Relaxed structures: I4/mmm In(101) on Fm-3m Fe3Al(100)

5 cells of In(101) on 3 of Fe3Al(100), with [1-3-1] along [001]; the film is strained by +3.9% and +0.3% in the plane and −3.4% along its normal. The learned potential PET-MAD placed the film on the substrate, for up to three pairs of terminations. DFT then relaxed up to 6 Å on each side of the interface, with the rest of the substrate held and the rest of the film rigid, and the same atoms of each slab alone.

The strained slab of I4/mmm In(101) alone (In25), relaxed in r2SCAN+rVV10:
25
Lattice="4.0691 4.0691 0 -8.1382 4.0691 0 0 0 24" pbc="T T F"
In -0.352 0.45 6.719
In -2.793 2.892 6.719
In 0.462 3.705 6.719
In -5.235 5.333 6.719
In -1.98 6.147 6.719
In 1.099 1.88 9.375
In -4.598 3.508 9.375
In -1.343 4.322 9.375
In 1.913 5.136 9.375
In -3.784 6.763 9.375
In -0.801 2.498 11.994
In 2.454 3.312 11.994
In -6.498 4.126 11.994
In -3.243 4.94 11.994
In 0.013 5.753 11.994
In -0.237 0.586 14.539
In -2.678 3.027 14.539
In 0.577 3.841 14.539
In -5.12 5.469 14.539
In -1.864 6.283 14.539
In -2.109 1.139 17.186
In 1.146 1.952 17.186
In -4.551 3.58 17.186
In -1.296 4.394 17.186
In -3.737 6.835 17.186

The interface (Al12Fe36In25), relaxed in r2SCAN+rVV10:
73
Lattice="4.0691 4.0691 0 -8.1382 4.0691 0 0 0 35.84" pbc="T T F"
Fe -4.069 2.035 6.597
Fe 0 2.035 6.597
Fe -6.104 4.069 6.597
Fe -2.035 4.069 6.597
Fe 2.035 4.069 6.597
Fe -4.069 6.104 6.597
Al 0 0 8.035
Fe -2.035 2.035 8.035
Fe 2.035 2.035 8.035
Al -4.069 4.069 8.035
Al 0 4.069 8.035
Fe -2.035 6.104 8.035
Fe -4.069 2.035 9.474
Fe 0 2.035 9.474
Fe -6.104 4.069 9.474
Fe -2.035 4.069 9.474
Fe 2.035 4.069 9.474
Fe -4.069 6.104 9.474
Fe 0 0 10.913
Al -2.035 2.035 10.913
Al 2.035 2.035 10.913
Fe -4.069 4.069 10.913
Fe 0 4.069 10.913
Al -2.035 6.104 10.913
Fe -4.069 2.035 12.354
Fe -0.001 2.039 12.362
Fe -6.108 4.07 12.357
Fe -2.031 4.069 12.362
Fe 2.035 4.069 12.354
Fe -4.068 6.098 12.357
Fe -2.04 2.03 13.801
Fe 2.037 2.039 13.797
Al -4.074 4.058 13.803
Al 0.017 4.087 13.811
Al 4.058 4.063 13.802
Fe -2.031 6.105 13.797
Fe 0.006 2.043 15.229
Fe -6.119 4.059 15.24
Fe -2.026 4.075 15.228
Fe -4.079 6.089 15.246
Fe -4.063 2.042 15.285
Fe 2.042 4.076 15.28
Fe -8.131 4.071 16.593
Fe -4.07 4.074 16.598
Fe -0.005 4.063 16.623
Al -1.987 2.08 16.678
Al -6.121 6.083 16.668
Al -2.056 6.088 16.666
In -4.131 2.205 18.743
In 2.188 4.022 18.729
In -6.609 4.393 18.906
In -3.775 5.633 18.891
In -0.952 3.194 19.121
In 0.879 4.998 21.513
In 0.094 1.633 21.556
In -5.619 3.265 21.561
In -2.484 4.215 21.571
In -4.925 6.642 21.55
In -1.943 2.309 24.199
In 1.312 3.123 24.199
In -7.64 3.937 24.199
In -4.385 4.751 24.199
In -1.129 5.564 24.199
In -3.82 2.838 26.745
In -0.565 3.652 26.745
In 2.691 4.466 26.745
In -6.261 5.28 26.745
In -3.006 6.094 26.745
In 0.004 1.763 29.391
In -5.693 3.391 29.391
In -2.438 4.205 29.391
In 0.818 5.019 29.391
In -4.879 6.646 29.391
